Relaxed structures from a DFT study of a Si dangling bond (backed by three C) near the interface of SiO2 on the polar faces of 4H-SiC

They can include metastable forms and reference structures, such as a clean host or a free molecule. Learned potentials proposed many of the starting structures, and made any amorphous part.

A reaction's end (C91H9O63Si120, charge -1), relaxed in r2SCAN:
283
Lattice="11.0972 0 0 -0.4268 11.089 0 -0.8096 0.6209 25.9901" pbc="T T T"
C 4.066 4.638 0.495
C 4.939 1.637 0.64
C 3.176 7.629 0.618
C 7.966 1.046 0.729
C 0.978 5.305 0.721
C 6.164 6.866 0.692
C 8.28 9.032 0.694
C 10.856 0.116 0.756
C 1.891 2.387 0.751
C 10.019 3.057 0.777
C 7.039 3.894 0.77
C 9.19 6.071 0.807
C 0.188 8.294 0.793
C 5.309 9.82 0.775
C 2.323 10.565 0.75
Si 3.632 2.902 1.229
Si 2.76 5.857 1.166
Si 6.602 2.18 1.344
Si 5.744 5.133 1.289
Si 7.859 7.325 1.347
Si 4.884 8.089 1.327
Si 1.901 8.823 1.336
Si 7.038 10.325 1.267
Si 1.465 0.667 1.373
Si 0.611 3.584 1.379
Si 8.743 4.322 1.386
Si -0.219 6.59 1.429
Si 9.988 9.504 1.371
Si 4.04 11.047 1.357
Si 9.638 1.37 1.489
C 2.759 5.848 3.119
C 1.475 0.675 3.25
C 6.602 2.158 3.229
C 3.628 2.904 3.155
C 5.736 5.116 3.188
C 7.882 7.324 3.227
C 4.887 8.076 3.209
C 1.913 8.81 3.221
C 7.041 10.318 3.185
C 4.043 11.042 3.233
C 9.608 1.395 3.321
C 0.625 3.615 3.254
C 8.742 4.362 3.256
C -0.215 6.578 3.28
C 10.005 9.527 3.25
Si 5.318 3.393 3.842
Si 2.346 4.131 3.819
Si 4.458 6.345 3.823
Si 1.504 7.077 3.847
Si 6.6 8.576 3.835
Si 6.179 0.437 3.861
Si 3.192 1.184 3.852
Si 0.216 1.902 3.917
Si 8.306 2.64 3.891
Si 10.452 4.85 3.891
Si 7.446 5.6 3.856
Si 9.588 7.81 3.886
Si 3.616 9.312 3.858
Si 0.626 10.032 3.873
Si 8.732 10.76 3.895
C 3.192 1.179 5.749
C 5.322 3.388 5.74
C 2.348 4.131 5.727
C 7.452 5.602 5.745
C 4.466 6.346 5.726
C 1.501 7.08 5.739
C 6.601 8.572 5.732
C 3.621 9.31 5.745
C 6.181 0.429 5.752
C 0.207 1.905 5.787
C 8.306 2.642 5.768
C 10.45 4.857 5.766
C 9.592 7.815 5.764
C 0.629 10.037 5.761
C 8.731 10.769 5.772
Si 1.488 0.676 6.399
Si 9.587 1.41 6.396
Si 6.597 2.152 6.391
Si 3.619 2.9 6.383
Si 0.643 3.635 6.388
Si 8.737 4.369 6.385
Si 5.744 5.114 6.375
Si 2.771 5.85 6.38
Si -0.21 6.586 6.377
Si 7.875 7.333 6.372
Si 4.896 8.072 6.372
Si 1.921 8.807 6.378
Si 10.015 9.544 6.393
Si 7.025 10.287 6.399
Si 4.047 11.033 6.385
C -0.206 6.595 8.25
C 7.874 7.337 8.245
C 1.484 0.679 8.279
C 9.584 1.413 8.267
C 6.596 2.148 8.275
C 3.619 2.895 8.27
C 0.644 3.636 8.261
C 8.745 4.37 8.257
C 5.747 5.113 8.26
C 2.771 5.85 8.268
C 4.899 8.071 8.262
C 1.926 8.812 8.255
C 10.012 9.555 8.266
C 7.025 10.288 8.285
C 4.047 11.03 8.272
Si 7.884 0.927 8.927
Si 4.888 1.663 8.932
Si 1.914 2.411 8.927
Si 10.039 3.13 8.895
Si 7.03 3.876 8.892
Si 4.044 4.614 8.917
Si 1.066 5.351 8.914
Si 9.169 6.112 8.857
Si 6.175 6.838 8.904
Si 3.198 7.575 8.912
Si 0.213 8.334 8.872
Si 8.306 9.051 8.912
Si 5.318 9.793 8.923
Si 2.342 10.538 8.907
Si -0.66 11.283 8.912
C 9.181 6.127 10.71
C 0.218 8.361 10.73
C 7.882 0.924 10.827
C 4.881 1.66 10.839
C 1.907 2.419 10.81
C 10.05 3.119 10.761
C 7.046 3.872 10.762
C 4.045 4.611 10.811
C 1.064 5.355 10.805
C 6.175 6.833 10.798
C 3.203 7.579 10.813
C 8.303 9.043 10.807
C 5.316 9.789 10.823
C 2.339 10.546 10.787
C -0.67 11.295 10.798
Si 8.803 4.389 11.309
Si -0.211 6.637 11.317
Si 1.474 0.692 11.41
Si 6.597 2.161 11.445
Si 5.771 5.092 11.405
Si 2.769 5.848 11.45
Si 7.892 7.292 11.426
Si 1.914 8.827 11.405
Si 10.023 9.563 11.395
Si 7.027 10.281 11.449
Si 9.585 1.442 11.481
Si 3.594 2.9 11.487
Si 0.607 3.636 11.524
Si 4.909 8.065 11.472
Si 4.029 11.011 11.471
C 8.812 4.369 13.071
C -0.169 6.755 13.132
C 1.467 0.661 13.262
C 6.559 2.137 13.337
C 5.765 5.066 13.271
C 2.782 5.858 13.35
C 7.894 7.239 13.332
C 1.918 8.837 13.279
C 10.013 9.566 13.263
C 7.019 10.269 13.336
C 9.556 1.451 13.447
C 3.578 2.907 13.425
C 0.627 3.566 13.391
H -0.289 5.7 13.387
C 4.922 8.053 13.415
C 4.018 10.982 13.393
Si 9.61 7.815 13.842
Si 6.154 0.416 13.949
Si 3.15 1.15 13.944
Si 8.233 2.82 13.899
Si 7.543 5.374 13.87
Si 4.531 6.292 13.925
Si 1.473 7.127 13.856
Si 0.623 10.046 13.88
Si 8.731 10.781 13.933
Si 0.224 1.899 13.979
Si 5.303 3.387 13.953
Si 2.227 4.172 14.023
Si 6.668 8.516 13.98
Si 3.571 9.234 14.027
Si 9.862 4.666 14.782
C 8.127 4.058 15.326
H 1.241 7.144 15.296
O 9.566 7.97 15.477
O 0.681 10.203 15.532
O 6.056 0.44 15.572
O 2.956 1.031 15.582
O 5.323 3.582 15.599
O 4.773 6.164 15.561
O 6.995 8.566 15.617
O 8.735 10.527 15.571
O 0.417 1.647 15.655
O 2.087 4.436 15.659
O 3.335 8.948 15.652
Si 8.501 9.012 16.129
Si 1.529 0.547 16.206
H 7.816 3.962 16.353
Si 5.129 4.898 16.52
Si 6.191 0.728 17.138
H 10.381 1.702 17.07
Si 2.372 5.131 17.088
O 2.39 6.752 17.077
Si 3.059 8.232 17.096
O 7.412 1.757 17.356
O 3.86 4.632 17.49
O 6.259 5.237 17.634
O 4.851 1.43 17.744
O 8.759 8.956 17.703
O 4.514 8.141 17.794
O 1.226 11.504 17.815
O 9.998 1.493 17.936
O 6.039 10.38 17.852
O 2.083 9.099 18.061
O 1.465 4.57 18.315
Si 8.6 2.124 18.385
O 8.729 3.743 18.531
Si 5.556 9.039 18.624
O 8.943 6.472 18.699
Si 8.385 7.98 18.928
Si 1.472 10.325 18.922
O 6.772 8.053 19.035
Si 4.535 2.199 19.138
Si 5.865 5.018 19.23
O 2.973 2.587 19.278
O 5.471 3.463 19.416
Si 8.692 5.061 19.471
Si 1.863 3.697 19.632
O 0.056 10.021 19.637
H 4.835 5.925 19.722
O 8.166 1.425 19.783
O 4.844 9.531 19.98
O 7.213 5.21 20.114
O 0.512 2.991 20.192
O 2.496 10.656 20.163
O 4.957 1.149 20.288
O 9.039 8.585 20.269
O 9.783 4.866 20.647
Si 4.05 10.748 20.661
Si 10.088 9.688 20.803
O 2.421 4.643 20.862
Si 8.671 1.155 21.282
Si -0.528 3.6 21.288
O 9.257 10.977 21.325
O 9.517 2.469 21.734
O 1.058 6.697 21.746
O -0.223 9.023 22.06
O 7.349 0.924 22.213
Si 1.649 5.24 22.162
O 4.516 10.656 22.216
O 0.403 4.219 22.489
Si 0.203 7.639 22.747
Si 5.617 11.514 23.059
O 9.973 6.802 23.198
O 2.535 5.499 23.496
O 5.216 1.561 23.826
O 1.153 7.921 24.036
O 8.838 4.467 24.094
O 4.127 3.703 24.222
O 9.774 2.04 24.316
O 5.082 5.997 24.301
O 3.943 8.19 24.262
O 6.685 8.248 24.274
O 2.391 10.123 24.328
O 8.709 10.385 24.328
O 6.157 10.649 24.301
O 0.003 11.242 24.328
O 2.623 1.593 24.363
Si 9.598 5.883 24.467
Si 3.683 5.178 24.599
Si 4.08 2.207 24.748
Si 5.326 7.518 24.815
Si 2.447 8.567 24.76
Si 7.319 9.675 24.832
Si 1.503 11.326 24.9
Si 9.637 11.632 24.884
Si 8.803 3.129 25.042
O 7.45 2.148 25.318
O -0.085 5.671 25.279
O 8.556 6.769 25.347
H 1 3.021 25.646
H 6.261 4.502 25.666
H -0.642 8.868 25.688
H 4.468 10.452 25.673

A reaction's end (C91H9O63Si120, charge -1), relaxed in r2SCAN:
283
Lattice="11.0972 0 0 -0.4268 11.089 0 -0.8096 0.6209 25.9901" pbc="T T T"
C 4.059 4.634 0.494
C 4.931 1.632 0.637
C 3.168 7.624 0.617
C 7.958 1.041 0.727
C 1.884 2.381 0.748
C 0.97 5.3 0.718
C 6.155 6.862 0.69
C 8.273 9.027 0.691
C 2.315 10.56 0.748
C 10.848 0.111 0.752
C 10.011 3.051 0.774
C 7.031 3.889 0.767
C 9.181 6.066 0.803
C 0.18 8.288 0.791
C 5.301 9.815 0.772
Si 3.624 2.897 1.226
Si 2.752 5.852 1.164
Si 6.594 2.174 1.341
Si 5.736 5.129 1.287
Si 7.851 7.32 1.344
Si 4.875 8.084 1.325
Si 1.893 8.817 1.335
Si 7.031 10.32 1.264
Si 1.457 0.661 1.371
Si 0.603 3.578 1.376
Si 8.735 4.317 1.382
Si -0.228 6.584 1.427
Si 9.98 9.499 1.369
Si 4.032 11.042 1.354
Si 9.631 1.364 1.486
C 2.748 5.843 3.116
C 1.466 0.668 3.249
C 6.592 2.151 3.226
C 3.618 2.898 3.152
C 5.726 5.111 3.185
C 7.873 7.319 3.224
C 4.876 8.071 3.207
C 1.902 8.805 3.221
C 9.997 9.521 3.248
C 7.032 10.312 3.182
C 4.033 11.035 3.231
C 9.6 1.388 3.319
C 0.616 3.608 3.251
C 8.733 4.356 3.252
C -0.224 6.572 3.278
Si 5.308 3.386 3.838
Si 2.338 4.125 3.816
Si 4.447 6.34 3.82
Si 1.494 7.072 3.846
Si 6.589 8.571 3.832
Si 6.169 0.429 3.857
Si 3.182 1.178 3.85
Si 0.207 1.895 3.915
Si 8.296 2.632 3.885
Si 10.443 4.844 3.887
Si 7.436 5.594 3.85
Si 9.579 7.804 3.884
Si 3.604 9.306 3.859
Si 0.616 10.026 3.874
Si 8.724 10.751 3.893
C 6.168 0.419 5.747
C 3.181 1.173 5.749
C 5.311 3.381 5.736
C 2.339 4.125 5.725
C 7.44 5.596 5.738
C 4.452 6.342 5.721
C 1.49 7.074 5.738
C 6.588 8.566 5.728
C 3.606 9.303 5.749
C 0.198 1.898 5.786
C 8.295 2.633 5.762
C 10.44 4.85 5.761
C 9.582 7.808 5.762
C 0.619 10.03 5.765
C 8.722 10.757 5.771
Si 1.478 0.669 6.402
Si 9.576 1.398 6.389
Si 6.585 2.141 6.38
Si 3.61 2.893 6.384
Si 0.636 3.63 6.383
Si 8.726 4.362 6.375
Si 5.729 5.11 6.364
Si 2.759 5.844 6.381
Si -0.22 6.579 6.374
Si 7.863 7.328 6.364
Si 4.883 8.067 6.37
Si 1.905 8.799 6.387
Si 10.007 9.533 6.399
Si 7.013 10.279 6.396
Si 4.035 11.026 6.387
C 8.73 4.361 8.244
C 5.728 5.112 8.243
C -0.217 6.585 8.245
C 7.86 7.334 8.235
C 1.475 0.673 8.285
C 9.574 1.398 8.256
C 6.582 2.134 8.259
C 3.61 2.888 8.275
C 0.639 3.631 8.256
C 2.756 5.844 8.272
C 4.885 8.066 8.26
C 1.905 8.8 8.27
C 10.007 9.54 8.276
C 7.013 10.282 8.283
C 4.033 11.023 8.277
Si 9.158 6.113 8.84
Si 7.873 0.922 8.922
Si 4.881 1.655 8.936
Si 1.905 2.405 8.928
Si 10.033 3.114 8.868
Si 7.001 3.864 8.858
Si 4.031 4.61 8.917
Si 1.049 5.349 8.92
Si 6.162 6.833 8.895
Si 3.185 7.568 8.918
Si 0.195 8.307 8.903
Si 8.294 9.047 8.91
Si 5.307 9.786 8.923
Si 2.328 10.527 8.915
Si -0.669 11.272 8.914
C 10.047 3.103 10.724
C 7.001 3.858 10.71
C 9.156 6.124 10.681
C 7.875 0.925 10.826
C 1.901 2.414 10.823
C 4.033 4.61 10.813
C 1.046 5.348 10.82
C 6.162 6.832 10.786
C 3.189 7.571 10.819
C 0.191 8.306 10.781
C 8.292 9.045 10.801
C 5.307 9.785 10.823
C 2.324 10.529 10.798
C -0.675 11.283 10.801
C 4.878 1.652 10.85
Si 8.752 4.369 11.183
Si 1.467 0.682 11.413
Si 5.765 5.092 11.398
Si -0.264 6.571 11.413
Si 7.878 7.295 11.411
Si 1.891 8.804 11.421
Si 10.011 9.549 11.404
Si 7.019 10.282 11.447
Si 9.58 1.439 11.475
Si 6.601 2.168 11.457
Si 3.597 2.899 11.49
Si 0.597 3.629 11.492
Si 2.758 5.843 11.46
Si 4.898 8.061 11.469
Si 4.019 11.003 11.476
C 8.814 4.374 12.908
C 1.47 0.677 13.268
C 5.799 5.078 13.263
C -0.288 6.568 13.27
C 7.888 7.269 13.305
C 1.879 8.803 13.292
C 10.008 9.57 13.271
C 7.017 10.283 13.334
C 9.573 1.465 13.448
C 6.607 2.176 13.367
C 3.588 2.91 13.432
C 0.58 3.623 13.414
C 2.777 5.858 13.362
C 4.914 8.055 13.41
C 4.017 10.98 13.396
Si 7.621 5.411 13.842
Si 9.597 7.814 13.844
Si 8.327 2.91 13.917
Si 4.548 6.293 13.925
Si 1.399 7.075 13.887
Si 0.613 10.047 13.886
Si 8.727 10.792 13.936
Si 6.165 0.438 13.955
Si 3.16 1.15 13.951
Si 0.222 1.894 13.994
Si 5.337 3.41 13.955
Si 2.261 4.175 14.031
Si 6.66 8.527 13.972
Si 3.552 9.218 14.028
Si 10.257 4.844 14.114
C 8.427 4.326 15.219
H 1.253 7.155 15.335
H -0.176 5.163 15.424
O 9.538 7.961 15.481
O 0.675 10.213 15.537
O 6.052 0.441 15.577
O 2.963 1.03 15.587
O 5.414 3.601 15.6
O 4.8 6.166 15.561
O 6.981 8.578 15.611
O 8.728 10.532 15.572
O 0.43 1.661 15.663
O 2.17 4.396 15.667
O 3.33 8.948 15.654
Si 8.487 9.017 16.128
Si 1.536 0.551 16.214
H 8.269 4.321 16.292
Si 5.189 4.91 16.524
Si 6.211 0.746 17.136
H 10.398 1.737 17.08
Si 2.427 5.118 17.092
O 2.428 6.738 17.08
Si 3.071 8.231 17.099
O 7.435 1.78 17.327
O 3.918 4.629 17.494
O 6.304 5.257 17.647
O 4.876 1.451 17.749
O 8.756 8.969 17.701
O 4.529 8.163 17.79
O 1.237 11.503 17.82
O 10.011 1.514 17.942
O 6.061 10.401 17.859
O 2.086 9.09 18.065
O 1.507 4.563 18.31
Si 8.607 2.144 18.376
O 8.737 3.76 18.536
Si 5.572 9.055 18.623
O 8.959 6.485 18.699
Si 8.392 7.99 18.927
Si 1.483 10.321 18.925
O 6.779 8.061 19.035
Si 4.563 2.212 19.147
Si 5.891 5.031 19.238
O 3 2.594 19.294
O 5.502 3.474 19.43
Si 8.708 5.077 19.475
Si 1.885 3.7 19.639
O 0.068 10.022 19.644
H 4.855 5.935 19.724
O 8.164 1.435 19.77
O 4.859 9.54 19.98
O 7.235 5.229 20.129
O 0.529 2.997 20.19
O 2.51 10.659 20.16
O 4.976 1.154 20.293
O 9.043 8.596 20.268
O 9.807 4.879 20.643
Si 4.063 10.754 20.661
Si 10.092 9.696 20.805
O 2.431 4.655 20.867
Si 8.671 1.166 21.27
Si -0.516 3.606 21.282
O 9.26 10.989 21.317
O 9.521 2.479 21.72
O 1.054 6.702 21.747
O -0.23 9.028 22.066
O 7.353 0.932 22.208
Si 1.651 5.248 22.163
O 4.521 10.659 22.218
O 0.41 4.219 22.49
Si 0.194 7.64 22.747
Si 5.621 11.521 23.056
O 9.965 6.799 23.195
O 2.532 5.51 23.499
O 5.216 1.567 23.822
O 1.141 7.918 24.04
O 8.832 4.462 24.091
O 4.111 3.701 24.217
O 9.764 2.034 24.31
O 5.079 5.991 24.303
O 3.934 8.182 24.261
O 6.675 8.247 24.271
O 2.385 10.117 24.326
O 8.707 10.376 24.326
O 6.159 10.654 24.299
O -0.002 11.24 24.324
O 2.62 1.585 24.358
Si 9.591 5.879 24.463
Si 3.677 5.177 24.599
Si 4.075 2.204 24.743
Si 5.319 7.514 24.814
Si 2.439 8.561 24.76
Si 7.314 9.672 24.83
Si 1.498 11.32 24.897
Si 9.631 11.627 24.88
Si 8.797 3.124 25.038
O 7.443 2.143 25.316
O -0.093 5.666 25.276
O 8.548 6.766 25.344
H 0.992 3.014 25.643
H 6.252 4.497 25.663
H -0.649 8.862 25.686
H 4.46 10.447 25.67

A reaction's end (C91H9O63Si120, charge -1), relaxed in HSE06:
283
Lattice="11.0972 0 0 -0.4268 11.089 0 -0.8096 0.6209 25.9901" pbc="T T T"
C 4.064 4.639 0.508
C 3.172 7.63 0.633
C 7.969 1.053 0.741
C 4.942 1.638 0.656
C 0.975 5.306 0.731
C 6.16 6.868 0.709
C 8.276 9.038 0.71
C 10.855 0.12 0.778
C 1.892 2.388 0.77
C 10.019 3.059 0.801
C 7.038 3.897 0.787
C 9.19 6.074 0.812
C 0.187 8.296 0.812
C 5.31 9.822 0.789
C 2.323 10.568 0.769
Si 3.634 2.903 1.244
Si 2.757 5.857 1.181
Si 5.741 5.134 1.302
Si 4.881 8.091 1.341
Si 7.038 10.333 1.284
Si 1.465 0.669 1.392
Si 6.603 2.182 1.363
Si 0.612 3.585 1.398
Si 8.742 4.327 1.403
Si -0.221 6.591 1.446
Si 7.858 7.327 1.358
Si 1.9 8.825 1.353
Si 9.985 9.506 1.388
Si 4.041 11.049 1.372
Si 9.638 1.372 1.51
C 2.758 5.849 3.128
C 6.601 2.16 3.244
C 3.628 2.905 3.166
C 5.734 5.118 3.199
C 7.882 7.325 3.236
C 4.885 8.078 3.22
C 1.912 8.812 3.234
C 7.04 10.321 3.197
C 4.043 11.044 3.245
C 1.474 0.676 3.265
C 9.608 1.397 3.339
C 0.625 3.616 3.269
C 8.742 4.365 3.27
C -0.215 6.579 3.294
C 10.004 9.529 3.264
Si 2.347 4.132 3.829
Si 4.457 6.346 3.832
Si 6.599 8.578 3.842
Si 6.179 0.439 3.872
Si 3.192 1.186 3.862
Si 0.216 1.903 3.929
Si 8.305 2.642 3.902
Si 5.317 3.395 3.853
Si 10.451 4.851 3.901
Si 7.444 5.602 3.864
Si 1.504 7.078 3.856
Si 9.587 7.811 3.895
Si 3.616 9.314 3.867
Si 0.625 10.033 3.883
Si 8.731 10.761 3.907
C 5.321 3.389 5.747
C 2.348 4.132 5.732
C 4.466 6.348 5.731
C 1.502 7.08 5.744
C 6.601 8.573 5.737
C 6.181 0.43 5.759
C 3.192 1.18 5.755
C 0.207 1.905 5.795
C 8.305 2.643 5.776
C 10.449 4.858 5.772
C 7.451 5.603 5.75
C 9.591 7.816 5.77
C 3.621 9.311 5.751
C 0.629 10.037 5.768
C 8.729 10.769 5.779
Si 1.488 0.676 6.404
Si 9.586 1.41 6.399
Si 6.596 2.153 6.395
Si 3.619 2.9 6.387
Si 0.643 3.636 6.391
Si 8.737 4.37 6.388
Si 5.743 5.115 6.377
Si 2.772 5.851 6.383
Si -0.21 6.586 6.379
Si 7.874 7.334 6.373
Si 4.896 8.073 6.374
Si 1.921 8.807 6.38
Si 10.014 9.545 6.396
Si 7.024 10.287 6.403
Si 4.047 11.034 6.389
C -0.204 6.595 8.248
C 7.873 7.337 8.243
C 1.484 0.679 8.281
C 9.584 1.412 8.266
C 6.595 2.147 8.275
C 3.619 2.894 8.271
C 0.645 3.635 8.26
C 8.745 4.369 8.256
C 5.747 5.113 8.259
C 2.772 5.85 8.268
C 4.899 8.071 8.261
C 1.927 8.812 8.254
C 10.012 9.555 8.265
C 7.024 10.288 8.286
C 4.047 11.03 8.273
Si 7.884 0.926 8.925
Si 4.887 1.663 8.931
Si 1.914 2.41 8.925
Si 10.04 3.129 8.89
Si 7.03 3.875 8.887
Si 4.044 4.613 8.914
Si 1.067 5.35 8.91
Si 9.169 6.113 8.85
Si 6.175 6.838 8.9
Si 3.199 7.574 8.909
Si 0.214 8.335 8.866
Si 8.306 9.05 8.91
Si 5.317 9.792 8.921
Si 2.342 10.538 8.905
Si -0.66 11.283 8.91
C 9.183 6.127 10.699
C 0.221 8.363 10.72
C 7.882 0.923 10.822
C 4.88 1.659 10.835
C 1.907 2.419 10.806
C 10.052 3.116 10.753
C 7.047 3.871 10.753
C 4.046 4.609 10.803
C 1.065 5.352 10.798
C 6.175 6.832 10.79
C 3.203 7.577 10.807
C 8.303 9.041 10.801
C 5.316 9.788 10.818
C 2.34 10.546 10.782
C -0.671 11.294 10.792
Si 8.804 4.387 11.291
Si -0.208 6.639 11.299
Si 1.474 0.691 11.4
Si 6.597 2.161 11.435
Si 5.771 5.091 11.392
Si 2.77 5.846 11.44
Si 7.893 7.289 11.415
Si 1.915 8.826 11.396
Si 10.023 9.56 11.384
Si 7.027 10.28 11.44
Si 9.585 1.44 11.474
Si 3.593 2.9 11.481
Si 0.607 3.634 11.517
Si 4.909 8.064 11.464
Si 4.029 11.011 11.466
C 8.819 4.369 13.05
C -0.163 6.745 13.112
C 10.014 9.557 13.249
C 1.465 0.659 13.251
C 6.561 2.135 13.325
C 5.767 5.063 13.254
H -0.256 5.679 13.33
C 2.785 5.855 13.336
C 7.895 7.229 13.316
C 1.92 8.836 13.267
C 7.019 10.265 13.325
C 9.555 1.446 13.435
C 3.577 2.906 13.416
C 0.619 3.569 13.385
C 4.924 8.05 13.402
C 4.019 10.981 13.387
Si 7.543 5.366 13.848
Si 1.476 7.125 13.839
Si 9.611 7.8 13.824
Si 6.157 0.415 13.94
Si 3.146 1.148 13.933
Si 8.236 2.821 13.876
Si 5.306 3.387 13.937
Si 4.534 6.288 13.908
Si 0.622 10.043 13.864
Si 8.733 10.772 13.918
Si 0.221 1.895 13.967
Si 2.226 4.171 14.011
Si 6.672 8.51 13.961
Si 3.571 9.231 14.016
Si 9.868 4.673 14.744
C 8.132 4.065 15.294
H 1.242 7.138 15.279
O 4.782 6.161 15.541
O 9.57 7.954 15.456
O 0.678 10.2 15.512
O 6.066 0.45 15.563
O 2.947 1.027 15.568
O 0.411 1.639 15.64
O 5.329 3.585 15.579
O 2.082 4.443 15.644
O 7.003 8.555 15.593
O 3.334 8.944 15.639
O 8.739 10.508 15.551
Si 8.506 8.994 16.105
Si 1.522 0.54 16.188
H 7.827 3.969 16.323
Si 5.132 4.897 16.501
Si 6.191 0.733 17.129
H 10.379 1.718 17.06
Si 2.376 5.137 17.07
O 2.395 6.755 17.054
Si 3.055 8.236 17.084
O 7.418 1.749 17.36
O 3.861 4.636 17.466
O 6.254 5.228 17.621
O 4.856 1.442 17.732
O 8.758 8.93 17.678
O 4.503 8.159 17.795
O 6.025 10.386 17.842
O 1.219 11.487 17.796
O 10.002 1.516 17.927
O 2.07 9.089 18.047
O 1.477 4.587 18.306
Si 8.602 2.127 18.384
O 8.714 3.746 18.53
Si 5.553 9.048 18.62
O 8.934 6.466 18.711
Si 8.38 7.977 18.916
Si 1.47 10.316 18.909
O 6.769 8.064 19.023
Si 4.527 2.204 19.124
Si 5.852 5.017 19.214
O 2.966 2.596 19.263
O 5.455 3.468 19.411
Si 8.675 5.056 19.477
Si 1.866 3.711 19.621
O 0.063 10.019 19.643
H 4.822 5.931 19.697
O 8.185 1.427 19.784
O 4.856 9.54 19.982
O 7.193 5.209 20.106
O 2.502 10.645 20.142
O 0.512 3.012 20.173
O 9.038 8.59 20.247
O 4.941 1.154 20.273
O 9.756 4.847 20.657
Si 4.05 10.753 20.651
Si 10.089 9.678 20.799
O 2.425 4.648 20.856
Si 8.681 1.148 21.282
Si -0.525 3.595 21.281
O 9.253 10.96 21.324
O 9.546 2.446 21.738
O 1.063 6.688 21.76
O -0.234 8.999 22.053
O 7.353 0.928 22.207
Si 1.657 5.231 22.161
O 4.517 10.676 22.206
O 0.411 4.211 22.476
Si 0.206 7.629 22.755
Si 5.621 11.521 23.053
O 9.984 6.791 23.222
O 2.54 5.476 23.499
O 5.222 1.562 23.834
O 1.159 7.922 24.038
O 8.838 4.467 24.127
O 4.141 3.703 24.244
O 9.762 2.04 24.34
O 5.074 6.004 24.318
O 3.94 8.197 24.284
O 6.681 8.251 24.302
O 2.38 10.125 24.348
O 6.163 10.65 24.291
O 2.632 1.592 24.383
O 8.711 10.389 24.358
O 0.003 11.258 24.352
Si 9.6 5.881 24.491
Si 3.684 5.175 24.61
Si 4.09 2.206 24.761
Si 5.319 7.522 24.835
Si 2.443 8.571 24.775
Si 7.315 9.682 24.847
Si 1.503 11.332 24.92
Si 9.635 11.637 24.909
Si 8.801 3.129 25.07
O -0.09 5.675 25.31
O 7.45 2.152 25.355
O 8.562 6.767 25.37
H 1 3.018 25.666
H 6.259 4.504 25.683
H -0.643 8.872 25.708
H 4.473 10.455 25.687
